Relaxed point defects in InNaP2S6 (R3)

Each is one defect in a periodic cell, named by the atoms that it adds and removes. Nearby atoms may have rearranged, and its site needn't be the most stable one. Unless it was free, the lattice is the bulk crystal's, which may come from another functional.

One interstitial Na atom (In5Na6P10S30, charge +1), loosely relaxed in r2SCAN+rVV10:
51
Lattice="0 -7.2052 -6.5644 9.3598 -5.4039 0 -3.1199 -9.0065 6.5644" pbc="T T T"
P 3.144 -9.028 -5.49
S 1.173 -8.881 -4.982
S 7.354 -12.795 -4.931
S 3.979 -10.77 -4.896
Na 0.003 -10.808 -3.402
S 8.176 -7.059 -1.765
S 5.177 -5.566 -1.761
S 5.193 -16.345 -1.674
S 2.214 -14.347 -1.659
S 5.03 -12.524 -1.696
S 8.255 -11.041 -1.745
S 5.355 -8.947 -1.705
S 1.927 -7.135 -1.716
S 2.297 -3.534 -1.749
S -1.15 -12.515 -1.545
S 2.047 -10.946 -1.537
S -0.917 -8.988 -1.539
P 6.241 -7.197 -1.179
P 6.222 -17.984 -1.088
P 3.104 -12.631 -1.075
P 0 -7.215 -1.113
Na -0.004 -3.609 -0.228
In 6.213 -10.845 -0.064
In 3.177 -5.398 -0.099
In 3.125 -16.221 0.019
Na 0.006 -14.443 0.075
Na 6.217 -14.396 0.081
Na 3.145 -8.979 0.055
In 0.003 -10.822 0.233
P 6.211 -18.029 1.142
P 0.001 -7.196 1.117
P 6.25 -7.181 1.054
P 3.136 -12.633 1.155
S 7.094 -8.959 1.591
S 1.125 -5.56 1.586
S 4.265 -17.936 1.692
S 1.065 -16.414 1.695
S -2.264 -14.361 1.689
S 4.006 -14.371 1.722
S 7.438 -12.443 1.717
S 4.211 -10.996 1.685
S 4.321 -7.059 1.652
S 1.204 -12.55 1.779
S -2.115 -10.983 1.76
S 0.912 -8.887 1.763
S 5.37 -12.509 4.845
S -1.04 -9.155 4.846
S 1.973 -10.666 4.852
P 0.028 -10.791 5.407
In 6.244 -14.372 6.471
Na 3.117 -12.608 6.528

One interstitial In atom (In6Na5P10S30, charge +1), loosely relaxed in r2SCAN+rVV10:
51
Lattice="0 -7.2052 -6.5644 9.3598 -5.4039 0 -3.1199 -9.0065 6.5644" pbc="T T T"
Na 6.265 -10.826 -6.535
P 3.194 -9.01 -5.55
S 1.215 -8.791 -5.104
S 7.438 -12.842 -4.976
S 3.954 -10.781 -4.949
In 0.024 -10.779 -3.432
S 8.295 -11.033 -1.774
S 5.354 -8.937 -1.785
S 1.92 -7.205 -1.785
S 8.216 -7.089 -1.834
S 5.243 -5.553 -1.827
S 2.321 -3.497 -1.815
S 5.067 -12.6 -1.672
S 5.288 -16.292 -1.638
S 2.208 -14.337 -1.614
S -1.123 -12.575 -1.464
S 2.137 -10.941 -1.478
S -0.991 -8.958 -1.446
P 6.278 -7.209 -1.25
P 0.011 -7.216 -1.12
P 6.243 -17.973 -1.042
P 3.146 -12.649 -1.024
In 3.22 -5.405 -0.248
Na 0.039 -3.605 -0.243
In 6.224 -10.855 -0.148
In 3.179 -16.221 -0.005
Na 3.204 -8.96 0.102
Na 0.026 -14.465 0.189
Na 6.245 -14.372 0.263
In 0.03 -10.828 0.262
P 6.268 -7.168 0.982
P 0.07 -7.189 1.1
P 6.216 -18.044 1.18
P 3.18 -12.646 1.201
S 7.048 -8.984 1.489
S 1.272 -5.595 1.508
S 4.36 -6.98 1.601
S 4.268 -17.915 1.717
S 1.147 -16.444 1.688
S -2.3 -14.4 1.697
S 7.53 -12.352 1.741
S 4.282 -11.023 1.698
S 4.004 -14.4 1.775
S 1.241 -12.537 1.808
S -2.073 -11.019 1.802
S 0.951 -8.894 1.757
S 5.356 -12.459 4.833
S 2.052 -10.69 4.838
S -0.944 -9.114 4.785
P 0.091 -10.771 5.348
In 6.277 -14.349 6.34

One interstitial In atom (In6Na5P10S30, charge +3), relaxed in r2SCAN+rVV10:
51
Lattice="0 -7.2052 -6.5644 9.3598 -5.4039 0 -3.1199 -9.0065 6.5644" pbc="T T T"
P 3.215 -8.943 -5.443
S 1.243 -8.793 -4.933
S 7.378 -12.777 -4.848
S 4.066 -10.686 -4.825
Na 0.115 -10.735 -3.339
S 8.463 -11.003 -1.698
S 8.208 -7.072 -1.734
S 5.239 -5.525 -1.699
S 2.363 -3.457 -1.721
S 5.262 -16.272 -1.612
S 2.296 -14.224 -1.596
S 5.162 -12.476 -1.621
S 5.344 -8.936 -1.565
S 2.097 -7.187 -1.572
S -1.084 -12.472 -1.492
S 2.177 -10.828 -1.43
S -0.836 -8.958 -1.446
P 6.299 -7.141 -1.111
P 6.276 -17.921 -1.022
P 3.24 -12.562 -0.991
P 0.112 -7.216 -1.027
In -3.048 -16.109 -0.078
Na 0.113 -3.523 -0.136
Na 3.207 -19.738 0.024
In 6.437 -10.873 -0.006
In 3.271 -5.202 -0.049
In 3.201 -16.164 0.091
Na 0.062 -14.399 0.145
In 3.249 -8.953 0.145
Na 6.279 -14.381 0.177
In -0.029 -10.848 0.307
P 6.349 -7.18 1.111
P 6.256 -17.992 1.213
P 3.201 -12.558 1.232
P 0.148 -7.137 1.192
S 7.186 -8.954 1.65
S -2.231 -14.336 1.744
S 4.302 -10.853 1.707
S 4.354 -7.095 1.663
S 1.261 -5.511 1.66
S 4.313 -17.873 1.771
S 1.144 -16.34 1.76
S 4.102 -14.244 1.837
S 7.597 -12.468 1.822
S 1.106 -8.872 1.78
S 1.281 -12.466 1.854
S -2.067 -10.948 1.86
S 5.427 -12.441 4.877
S 2.053 -10.584 4.903
S -0.974 -9.091 4.868
P 0.107 -10.712 5.448

One interstitial In atom (In6Na5P10S30, charge -1), loosely relaxed in r2SCAN+rVV10:
51
Lattice="0 -7.2052 -6.5644 9.3598 -5.4039 0 -3.1199 -9.0065 6.5644" pbc="T T T"
P 3.14 -8.986 -5.51
S 7.294 -12.791 -5.006
S 3.964 -10.74 -4.956
S 1.18 -8.809 -4.98
In -0.021 -10.817 -3.022
S 1.905 -7.11 -1.754
S 8.12 -7.144 -1.793
S 5.144 -5.58 -1.82
S 2.248 -3.474 -1.75
S 2.601 -10.967 -1.737
S 8.387 -10.681 -1.725
S 5.228 -8.935 -1.716
S -1.152 -8.526 -1.735
S 5.256 -16.4 -1.625
S 2.24 -14.337 -1.592
S -1.363 -12.981 -1.628
S 5.267 -12.867 -1.595
P 6.183 -7.216 -1.203
P -0.041 -7.003 -1.164
P 6.109 -18.163 -1.079
P 3.31 -12.689 -1.065
In 6.239 -10.878 -0.235
In 3.133 -5.398 -0.178
In 3.189 -16.206 0.03
Na 6.107 -3.627 -0.046
Na 0.01 -3.456 -0.04
Na 3.059 -9.026 0.146
In 0.06 -10.84 0.151
Na 6.472 -14.534 0.298
Na 0.01 -14.357 0.253
P 6.177 -7.173 1.023
P 0.048 -7.061 1.079
P 6.1 -18.151 1.163
P 3.262 -12.689 1.177
S 7.005 -8.939 1.548
S 1.171 -5.4 1.522
S 7.473 -12.276 1.644
S 4.255 -7.016 1.626
S 4.131 -18.036 1.678
S 1.085 -16.399 1.689
S -2.407 -14.524 1.667
S 4.16 -14.439 1.727
S 4.346 -11.034 1.65
S 0.904 -8.677 1.842
S 1.403 -12.603 1.894
S -2.195 -11.232 1.879
S 5.066 -12.588 4.834
S 1.957 -10.635 4.846
S -1.026 -9.09 4.854
P 0.014 -10.749 5.39
In 6.168 -14.369 6.353

One interstitial In atom (In6Na5P10S30, charge +2, atomic moments summing to 0.7 μB), relaxed in r2SCAN+rVV10:
51
Lattice="0 -7.2052 -6.5644 9.3598 -5.4039 0 -3.1199 -9.0065 6.5644" pbc="T T T"
P 3.221 -8.961 -5.427
S 7.439 -12.74 -4.852
S 1.251 -8.817 -4.922
S 4.066 -10.704 -4.824
Na 0.075 -10.743 -3.348
S 8.386 -10.989 -1.689
S 8.254 -7.014 -1.715
S 5.257 -5.51 -1.701
S 2.356 -3.466 -1.702
S 5.273 -16.294 -1.614
S 2.3 -14.291 -1.595
S 5.127 -12.477 -1.64
S 5.445 -8.899 -1.645
S 2.034 -7.101 -1.63
S -1.069 -12.478 -1.487
S 2.133 -10.901 -1.465
S -0.836 -8.944 -1.462
P 6.332 -7.126 -1.116
P 6.295 -17.932 -1.023
P 3.208 -12.598 -1.007
P 0.085 -7.18 -1.042
Na 0.081 -3.529 -0.141
Na 3.212 -19.76 0.032
In -3.023 -16.109 -0.044
In 6.362 -10.835 -0.008
In 3.267 -5.247 -0.048
In 3.207 -16.19 0.088
Na 0.094 -14.404 0.144
Na 6.28 -14.363 0.15
In 3.26 -8.927 0.158
In 0.014 -10.825 0.299
P 6.357 -7.123 1.12
P 6.284 -17.99 1.212
P 3.209 -12.602 1.226
P 0.103 -7.132 1.186
S 7.161 -8.911 1.66
S 4.41 -6.967 1.731
S 1.231 -5.508 1.656
S 4.342 -17.897 1.769
S 1.148 -16.36 1.767
S -2.18 -14.321 1.75
S 4.089 -14.317 1.806
S 1.281 -12.492 1.847
S 7.547 -12.42 1.794
S 4.304 -10.953 1.758
S -2.057 -10.932 1.84
S 1.008 -8.85 1.824
S 5.451 -12.457 4.898
S 2.056 -10.622 4.914
S -0.954 -9.098 4.898
P 0.112 -10.73 5.466

One interstitial P atom (In5Na5P11S30, charge +1), loosely relaxed in r2SCAN+rVV10:
51
Lattice="0 -7.2052 -6.5644 9.3598 -5.4039 0 -3.1199 -9.0065 6.5644" pbc="T T T"
P 3.581 -8.881 -5.416
S 7.136 -12.746 -4.948
S 4.127 -10.757 -4.775
S 0.372 -9.062 -4.759
P 2.129 -9.15 -3.869
S 8.18 -11.079 -1.758
S 5.323 -16.375 -1.723
S 2.289 -14.399 -1.67
S 5.058 -12.53 -1.67
S 5.31 -8.978 -1.728
S 8.099 -7.08 -1.747
S 1.883 -7.031 -1.699
S 5.07 -5.597 -1.716
S -1.065 -12.507 -1.639
S 2.005 -11.067 -1.554
S -0.83 -9.038 -1.579
S 2.294 -3.503 -1.526
P 6.159 -7.223 -1.168
P 6.348 -18.035 -1.129
P 3.135 -12.671 -1.053
P -0.055 -7.23 -1.102
Na -0.118 -3.69 -0.209
In 3.367 -16.166 -0.095
Na 0.067 -14.424 0.047
In 6.185 -10.845 -0.006
Na 3.074 -9.012 -0.036
Na 6.333 -14.411 0.051
In 3.127 -5.44 0.052
In 0.029 -10.86 0.189
P 6.292 -18.094 1.104
P -0.009 -7.186 1.13
P 6.15 -7.228 1.065
P 3.173 -12.647 1.175
S 4.341 -17.979 1.604
S 1.487 -16.256 1.646
S 7.032 -8.965 1.618
S 1.037 -5.511 1.635
S -2.216 -14.444 1.67
S 4.155 -14.324 1.733
S 7.425 -12.478 1.73
S 4.166 -10.955 1.684
S 4.218 -7.14 1.687
S 1.238 -12.59 1.793
S -2.047 -11.058 1.761
S 0.902 -8.889 1.754
S 5.441 -12.54 4.804
S 1.971 -10.641 4.813
S -1.061 -9.177 5.012
P 0.087 -10.768 5.512
Na 3.149 -12.608 6.368
In 6.13 -14.398 6.51

One interstitial P atom (In5Na5P11S30, charge +3), loosely relaxed in r2SCAN+rVV10:
51
Lattice="0 -7.2052 -6.5644 9.3598 -5.4039 0 -3.1199 -9.0065 6.5644" pbc="T T T"
In 0.013 -7.213 -6.545
P 3.149 -9.041 -5.432
S 7.328 -12.755 -4.893
S 1.176 -8.962 -4.895
S 4.067 -10.746 -4.836
P -0.024 -10.774 -2.778
S 5.107 -16.34 -1.814
S 2.198 -14.376 -1.778
S 4.938 -12.374 -1.798
S 8.203 -11.142 -1.826
S 1.987 -7.064 -1.811
S 5.471 -9.005 -1.686
S 8.197 -6.999 -1.744
S 5.144 -5.633 -1.734
S 2.334 -3.588 -1.705
S -1.059 -12.349 -1.532
S 1.842 -10.915 -1.48
S -0.832 -9.136 -1.528
P 6.144 -17.928 -1.198
P 3.067 -12.692 -1.17
P 0.103 -7.16 -1.212
P 6.277 -7.209 -1.14
Na -0.016 -3.609 -0.259
Na 6.122 -14.374 -0.162
Na 3.196 -8.892 -0.086
In 3.06 -16.259 0.046
Na 0.023 -14.505 -0.035
In 6.22 -10.813 0.042
In 3.244 -5.356 0.039
In -0.008 -10.824 0.691
P 6.196 -18.001 1.067
P 3.113 -12.644 1.094
P 0.018 -7.197 1.054
P 6.276 -7.188 1.103
S 4.257 -17.986 1.621
S 4.042 -14.357 1.625
S -2.193 -14.277 1.625
S 7.433 -12.581 1.61
S 4.098 -10.959 1.623
S 1.038 -5.514 1.551
S 1.039 -16.392 1.723
S -2.279 -10.881 1.738
S 7.194 -8.939 1.661
S 4.342 -7.122 1.703
S 1.205 -12.707 1.806
S 1.035 -8.805 1.774
S 5.521 -12.512 4.741
S 1.945 -10.643 4.861
S -1.103 -9.219 4.877
P 0.007 -10.824 5.456
Na 3.165 -12.639 6.394

One interstitial P atom (In5Na5P11S30, charge +5), loosely relaxed in r2SCAN+rVV10:
51
Lattice="0 -7.2052 -6.5644 9.3598 -5.4039 0 -3.1199 -9.0065 6.5644" pbc="T T T"
P 3.141 -8.95 -5.6
S 1.171 -8.789 -5.077
S 3.96 -10.676 -4.948
S 7.193 -12.826 -4.848
S 2.232 -10.9 -1.871
S 5.207 -8.821 -1.895
S 5.109 -12.594 -1.836
S 8.13 -7.127 -1.818
S 5.168 -5.499 -1.794
S 2.286 -3.588 -1.844
S 2.114 -14.247 -1.728
S 5.225 -16.396 -1.576
S 8.295 -11.019 -1.573
S 1.931 -7.135 -1.589
S -1.218 -12.69 -1.547
S -0.922 -8.926 -1.465
P 3.179 -12.593 -1.233
P 6.17 -7.158 -1.219
P 6.194 -18.055 -0.996
P 0.023 -7.204 -0.964
In 0.2 -10.939 -0.393
In 6.04 -10.642 -0.37
In 3.033 -16.065 -0.158
In 3.234 -5.39 -0.072
Na 0.011 -3.56 -0.099
Na 3.172 -9.073 0.019
In 9.023 -5.549 -0.025
Na 6.177 -3.605 -0.006
Na 6.174 -14.339 0.107
Na -0.041 -14.273 0.381
P 3.205 -12.544 1.011
P 6.164 -7.261 1.031
P 5.859 -18.439 1.21
P 0.205 -6.971 1.272
S 7.066 -9 1.527
S 1.095 -16.365 1.574
S 1.267 -12.178 1.597
S 4.433 -11.037 1.612
S 4.229 -7.101 1.642
S 3.898 -14.341 1.655
S -1.699 -10.763 1.811
S 1.116 -5.328 1.786
S 4.137 -17.863 1.862
S -2.364 -14.4 1.975
S 1.068 -8.762 2.029
S -1.712 -7.322 2.145
P -0.905 -9.197 2.655
S 2.066 -10.73 4.733
S -0.944 -9.172 4.744
S 5.348 -12.602 4.924
P 0.161 -10.963 5.291

One interstitial P atom (In5Na5P11S30, charge -1), loosely relaxed in r2SCAN+rVV10:
51
Lattice="0 -7.2052 -6.5644 9.3598 -5.4039 0 -3.1199 -9.0065 6.5644" pbc="T T T"
In 9.338 -12.562 -6.507
P 3.036 -8.998 -5.523
S 3.855 -10.783 -5.004
S 1.127 -8.877 -4.864
S 7.339 -12.566 -4.777
S 5.649 -9.603 -3.011
S -1.14 -12.438 -1.795
S 2.131 -3.518 -1.754
S 5.178 -16.343 -1.708
S 2.249 -14.322 -1.659
S 8.312 -10.978 -1.617
S 2.153 -10.923 -1.556
S -0.891 -8.93 -1.592
S 8.16 -7.065 -1.582
S 5.201 -5.496 -1.623
S 5.09 -12.567 -1.52
S 1.955 -7.215 -1.54
P 5.066 -8.921 -1.269
P 6.287 -17.968 -1.195
P 3.161 -12.617 -1.009
P -0.021 -7.186 -1.015
P 6.249 -7.097 -0.917
Na -0.025 -14.391 -0.126
In 3.077 -5.395 -0.083
Na 3.1 -19.732 0.028
In 3.103 -16.215 -0.021
In 0.051 -10.81 -0.017
Na 6.219 -14.407 0.119
Na -0.057 -3.6 0.083
In 6.213 -10.698 0.192
Na 3.014 -8.99 0.5
P 6.333 -17.969 1.016
P 3.078 -12.665 1.219
P -0.051 -7.187 1.207
P 6.29 -7.034 1.302
S 4.415 -17.844 1.626
S 0.973 -16.36 1.566
S -2.154 -14.287 1.638
S -1.972 -10.953 1.631
S 1.108 -12.571 1.692
S 1.053 -5.58 1.738
S 3.93 -14.427 1.757
S 7.359 -12.441 1.765
S 0.728 -8.948 1.845
S 4.326 -6.91 1.816
S 4.112 -11.086 1.917
S 7.19 -8.712 1.95
S 1.871 -10.696 4.844
S -1.155 -9.163 4.844
S 5.381 -12.515 4.889
P -0.09 -10.802 5.385

One interstitial P atom (In5Na5P11S30, charge -3), relaxed in r2SCAN+rVV10:
51
Lattice="0 -7.2052 -6.5644 9.3598 -5.4039 0 -3.1199 -9.0065 6.5644" pbc="T T T"
In -0.005 -7.261 -6.465
Na 6.088 -10.873 -6.349
P 2.895 -9.39 -5.385
S 3.689 -11.191 -5.04
S 0.921 -9.178 -4.989
S 7.354 -12.789 -4.751
P 4.062 -8.233 -3.891
S 2.569 -7.693 -2.66
S 5.017 -16.427 -1.653
S 2.299 -14.314 -1.696
S -1.347 -12.433 -1.712
S 5.022 -12.322 -1.689
S 1.94 -10.98 -1.716
S -0.95 -9.024 -1.594
S 8.338 -7.18 -1.584
S 5.432 -5.641 -1.614
S 8.148 -11.129 -1.499
S 5.596 -9.044 -1.413
P 3.102 -12.536 -1.154
P 6.119 -18.027 -1.06
P 0.065 -7.266 -1.01
P 6.409 -7.247 -0.954
In 2.869 -5.799 -0.419
Na 6.144 -14.362 -0.217
Na -0.079 -14.195 -0.236
Na 3.095 -8.884 -0.175
Na 0.133 -3.859 -0.133
In -0.051 -10.713 0.043
In 3.112 -16.095 0.125
In 6.337 -10.826 0.34
P 3.13 -12.469 1.078
P 6.162 -17.984 1.162
P -0.154 -7.239 1.223
P 6.326 -7.276 1.274
S 1.192 -15.52 1.558
S -2.239 -14.275 1.729
S 4.174 -14.087 1.671
S 1.186 -12.375 1.668
S -2.192 -10.903 1.66
S 4.069 -10.769 1.661
S 0.85 -8.957 1.735
S 4.228 -17.882 1.788
S 7.232 -12.779 1.778
S 4.429 -7.241 1.817
S 7.329 -8.95 1.867
S 0.721 -5.647 1.983
S -0.817 -12.437 4.632
S 5.23 -12.571 5.012
S -1.08 -9.114 5.022
S 1.93 -10.661 5.087
P -0.055 -10.827 5.523

One interstitial P atom (In5Na5P11S30, charge +2, atomic moments summing to 0.5 μB), loosely relaxed in r2SCAN+rVV10:
51
Lattice="0 -7.2052 -6.5644 9.3598 -5.4039 0 -3.1199 -9.0065 6.5644" pbc="T T T"
P 3.136 -9.023 -5.469
S 1.167 -8.923 -4.954
S 7.345 -12.827 -4.91
S 4.042 -10.73 -4.863
P -0.599 -10.591 -2.898
S 5.111 -16.313 -1.777
S -1.127 -12.331 -1.762
S 8.283 -11.092 -1.827
S 5.395 -8.962 -1.763
S 1.994 -7.134 -1.759
S 8.178 -7.044 -1.766
S 2.237 -14.357 -1.671
S 5.011 -12.525 -1.721
S 5.151 -5.578 -1.736
S 2.298 -3.565 -1.724
S 2.01 -10.974 -1.456
S -0.938 -9.07 -1.361
P 6.137 -17.931 -1.218
P 0.104 -7.157 -1.15
P 6.24 -7.202 -1.193
P 3.104 -12.651 -1.037
Na -0.022 -3.603 -0.207
In 6.189 -10.88 -0.119
In 3.071 -16.235 0.041
Na 0.031 -14.437 -0.048
Na 3.22 -8.973 0.01
In 3.194 -5.35 0.006
Na 6.117 -14.429 0.053
In 0.211 -10.811 0.518
P 6.262 -18.015 1.031
P 6.227 -7.198 1.044
P 0.035 -7.155 1.1
P 3.176 -12.687 1.197
S 7.049 -9.018 1.519
S 4.332 -17.95 1.629
S -2.183 -14.327 1.576
S 7.448 -12.506 1.628
S 1.055 -5.479 1.601
S 1.033 -16.38 1.689
S -2.082 -10.965 1.674
S 4.208 -11.024 1.698
S 4.313 -7.084 1.679
S 4.029 -14.429 1.757
S 1.24 -12.682 1.847
S 1.034 -8.783 1.81
S 5.454 -12.518 4.756
S -1.069 -9.197 4.829
S 1.963 -10.668 4.862
P 0.017 -10.814 5.424
Na 3.16 -12.623 6.48
In -3.095 -9.023 6.508

One interstitial P atom (In5Na5P11S30, charge +4, atomic moments summing to 0.6 μB), loosely relaxed in r2SCAN+rVV10:
51
Lattice="0 -7.2052 -6.5644 9.3598 -5.4039 0 -3.1199 -9.0065 6.5644" pbc="T T T"
P 3.12 -8.972 -5.575
S 1.159 -8.887 -5.059
S 3.995 -10.688 -4.954
S 7.137 -12.832 -4.804
S 5.26 -8.814 -1.903
S 5.091 -12.58 -1.802
S 2.18 -10.946 -1.832
S 5.156 -5.502 -1.776
S 2.297 -3.587 -1.84
S 2.162 -14.314 -1.675
S 8.158 -7.042 -1.746
S 5.193 -16.395 -1.628
S -1.222 -12.635 -1.628
S 8.278 -11.03 -1.59
S 1.926 -7.112 -1.605
S -0.905 -8.938 -1.445
P 3.158 -12.62 -1.196
P 6.196 -7.14 -1.203
P 6.175 -18.062 -1.057
P 0.025 -7.202 -0.971
In 0.143 -10.976 -0.315
In 6.034 -10.635 -0.346
In 3.23 -5.378 -0.051
Na 0.004 -3.556 -0.149
In 3.102 -16.145 -0.042
Na 3.16 -9.064 -0.045
Na 6.168 -14.373 0.093
In 9.049 -5.421 0.108
Na -0.03 -14.302 0.254
P 3.19 -12.553 1.044
P 6.147 -7.26 1.042
P 6.03 -18.206 1.171
P 0.212 -6.978 1.264
S 7.066 -9.002 1.526
S 1.043 -16.362 1.586
S 1.243 -12.243 1.633
S 4.384 -11.007 1.614
S 4.204 -7.134 1.634
S 3.923 -14.321 1.708
S 4.156 -17.9 1.758
S -2.369 -14.444 1.777
S -1.776 -10.792 1.832
S 1.099 -5.317 1.771
S 1.104 -8.737 2.016
S -1.702 -7.317 2.135
P -0.89 -9.195 2.677
S 2.054 -10.712 4.748
S -0.959 -9.171 4.772
S 5.37 -12.613 4.851
P 0.156 -10.957 5.313
Na 3.105 -12.603 6.526

One interstitial P atom (In5Na5P11S30, charge -2, atomic moments summing to 0.6 μB), loosely relaxed in r2SCAN+rVV10:
51
Lattice="0 -7.2052 -6.5644 9.3598 -5.4039 0 -3.1199 -9.0065 6.5644" pbc="T T T"
In -0.025 -7.229 -6.425
Na 6.107 -10.847 -6.333
P 2.852 -9.413 -5.312
S 3.688 -11.217 -5.016
S 0.884 -9.169 -4.926
S 7.299 -12.786 -4.742
P 4.042 -8.218 -3.859
S 2.553 -7.597 -2.566
S 2.258 -3.496 -1.829
S 5.008 -16.415 -1.657
S 2.309 -14.328 -1.695
S -1.34 -12.411 -1.726
S 5.035 -12.331 -1.689
S 1.941 -10.998 -1.739
S -0.878 -9.002 -1.632
S 8.31 -7.115 -1.584
S 5.403 -5.605 -1.615
S 8.147 -11.1 -1.531
S 5.609 -9.041 -1.428
P 3.108 -12.546 -1.159
P 6.12 -18.012 -1.069
P 0.061 -7.232 -1.027
P 6.388 -7.235 -0.969
In 2.972 -5.744 -0.421
Na -0.096 -14.223 -0.273
Na 6.202 -14.362 -0.221
Na 3.094 -8.964 -0.186
Na 0.028 -3.794 -0.121
In -0.038 -10.731 0.024
In 3.133 -16.081 0.148
In 6.321 -10.865 0.324
P 3.128 -12.49 1.075
P 6.178 -17.983 1.158
P -0.109 -7.266 1.185
P 6.285 -7.263 1.253
S 1.17 -15.54 1.549
S -2.223 -14.276 1.732
S 4.196 -14.099 1.665
S 1.181 -12.406 1.652
S -2.159 -10.912 1.66
S 4.082 -10.798 1.662
S 0.873 -8.978 1.722
S 4.345 -7.228 1.714
S 4.248 -17.874 1.794
S 7.304 -12.746 1.81
S 0.889 -5.661 1.798
S 7.237 -8.95 1.875
S 5.253 -12.569 5.008
S -1.113 -9.183 5.031
S 1.901 -10.687 5.135
P -0.068 -10.849 5.589

One interstitial S atom (In5Na5P10S31, charge +2), loosely relaxed in r2SCAN+rVV10:
51
Lattice="0 -7.2052 -6.5644 9.3598 -5.4039 0 -3.1199 -9.0065 6.5644" pbc="T T T"
In 0.218 -7.061 -6.295
P 3.149 -9.005 -5.44
S 7.314 -12.752 -5.062
S 4.034 -10.728 -4.86
S 1.216 -8.913 -4.799
S 8.104 -8.735 -2.905
S 7.866 -6.942 -2.036
S 2.189 -14.218 -1.86
S -1.176 -12.452 -1.772
S 5.141 -16.421 -1.704
S 5.068 -12.457 -1.7
S 2.083 -10.871 -1.696
S -0.85 -9.021 -1.652
S 5.155 -9.008 -1.656
S 4.906 -5.567 -1.728
S 2.186 -3.553 -1.651
S 8.213 -11.124 -1.569
S 1.914 -7.096 -1.58
P 3.119 -12.528 -1.175
P 5.882 -7.222 -1.176
P 6.284 -18.008 -1.147
P -0.01 -7.301 -1.003
In 2.939 -16.043 -0.278
Na 0.01 -14.366 -0.133
Na 6.241 -14.41 -0.074
In 0.103 -10.778 0.001
Na -0.016 -3.576 0.014
In 6.195 -10.884 0.108
In 2.998 -5.395 0.136
Na 3.077 -8.983 0.174
P 6.205 -7.201 1.037
P 6.471 -17.937 1.059
P 3.087 -12.627 1.059
P -0.048 -7.252 1.22
S 3.947 -14.408 1.529
S 4.43 -17.804 1.632
S 1.116 -16.366 1.616
S 1.151 -12.546 1.637
S 7.125 -8.903 1.612
S 4.153 -11.041 1.739
S -1.96 -10.878 1.657
S 0.955 -5.554 1.743
S -2.059 -14.213 1.817
S 7.362 -12.578 1.773
S 0.869 -8.953 1.825
S 4.33 -7.049 1.767
S 1.863 -10.689 4.81
S -1.196 -9.206 4.914
S 5.4 -12.593 5.029
P -0.065 -10.822 5.455
Na 3.018 -12.625 6.449

One interstitial S atom (In5Na5P10S31, charge +4), loosely relaxed in r2SCAN+rVV10:
51
Lattice="0 -7.2052 -6.5644 9.3598 -5.4039 0 -3.1199 -9.0065 6.5644" pbc="T T T"
In 0.248 -7.148 -6.248
P 3.229 -9.095 -5.559
S 7.325 -12.795 -5.064
S 4.116 -10.799 -4.962
S 1.368 -8.929 -4.764
S 7.948 -7.155 -1.866
S 2.124 -14.205 -1.814
S 4.948 -5.707 -1.797
S -1.225 -12.417 -1.702
S 2.092 -10.882 -1.698
S 8.339 -10.908 -1.718
S 5.175 -9.088 -1.693
S -1.028 -8.858 -1.715
S 1.901 -7.143 -1.678
S 2.061 -3.656 -1.688
S 5.05 -12.582 -1.557
S 5.163 -16.372 -1.465
P 3.095 -12.539 -1.141
P 5.946 -7.316 -1.149
P -0.037 -7.181 -1.127
P 6.28 -18.024 -0.942
In 2.788 -16.365 -0.696
In -0.062 -10.649 -0.16
Na -0.046 -14.408 -0.149
In 6.385 -10.804 -0.099
In 3.022 -5.452 0.035
Na 3.059 -8.933 0.082
Na 0.026 -3.588 0.137
Na 6.191 -14.419 0.208
P 2.807 -12.478 1.079
P 6.208 -7.251 1.069
P -0.014 -7.188 1.111
P 6.514 -18.035 1.285
S 1.279 -16.435 1.357
S 0.96 -12.508 1.681
S 7.412 -12.437 1.703
S 0.804 -8.967 1.682
S 7.092 -8.97 1.656
S 1.066 -5.591 1.733
S -1.926 -10.948 1.794
S 4.32 -7.089 1.752
S -1.984 -14.349 1.89
S 4.236 -11.177 1.936
S 4.491 -18.079 2.017
S 4.329 -13.306 2.184
S 4.256 -16.202 2.724
S 1.728 -10.911 4.532
S -1.242 -9.266 4.876
S 5.442 -12.582 5.133
P -0.159 -10.933 5.345
Na 3.01 -12.735 6.316

One interstitial S atom (In5Na5P10S31, charge -2), relaxed in r2SCAN+rVV10:
51
Lattice="0 -7.2052 -6.5644 9.3598 -5.4039 0 -3.1199 -9.0065 6.5644" pbc="T T T"
In 0.011 -7.348 -6.386
P 2.801 -9.262 -5.614
S 7.191 -12.695 -4.841
S 4.136 -10.635 -4.827
S 1.326 -8.315 -4.472
Na 0.315 -3.578 -2.25
S -1.185 -12.522 -1.676
S 5.152 -12.329 -1.666
S 2.07 -10.977 -1.687
S 5.127 -16.442 -1.644
S 2.448 -14.351 -1.646
S -0.785 -8.989 -1.635
S 8.041 -6.901 -1.647
S 8.207 -11.105 -1.468
S 5.423 -9.009 -1.547
S 4.949 -5.654 -1.521
S 1.927 -6.983 -1.407
P 6.224 -18.037 -1.1
P 3.221 -12.568 -1.139
P 6.141 -7.196 -0.999
P -0.003 -7.267 -0.883
Na 6.219 -14.402 -0.203
Na 0.036 -14.53 -0.149
In 0.016 -10.904 0.011
Na 3.113 -9 0.027
In 3.043 -16.195 0.266
In 6.31 -10.755 0.287
In 2.928 -5.317 0.398
S 1.225 -3.5 0.403
P 6.253 -17.996 1.106
P 3.19 -12.605 1.075
P 6.222 -7.205 1.225
P -0.084 -7.395 1.36
S 1.003 -16.406 1.601
S 1.241 -12.649 1.565
S -2.134 -10.898 1.627
S 4.338 -17.988 1.749
S -2.153 -14.255 1.716
S 4.148 -14.269 1.711
S 0.837 -9.177 1.742
S 7.282 -12.74 1.769
S 4.131 -10.934 1.758
S 7.251 -8.853 1.795
S 4.29 -7.187 1.842
S 0.888 -5.932 2.21
S -0.178 -12.427 4.274
S 2.094 -10.381 4.87
S -1.193 -9.238 4.867
S 5.413 -12.616 4.968
P 0.131 -10.768 5.292
Na 3.03 -12.555 6.388
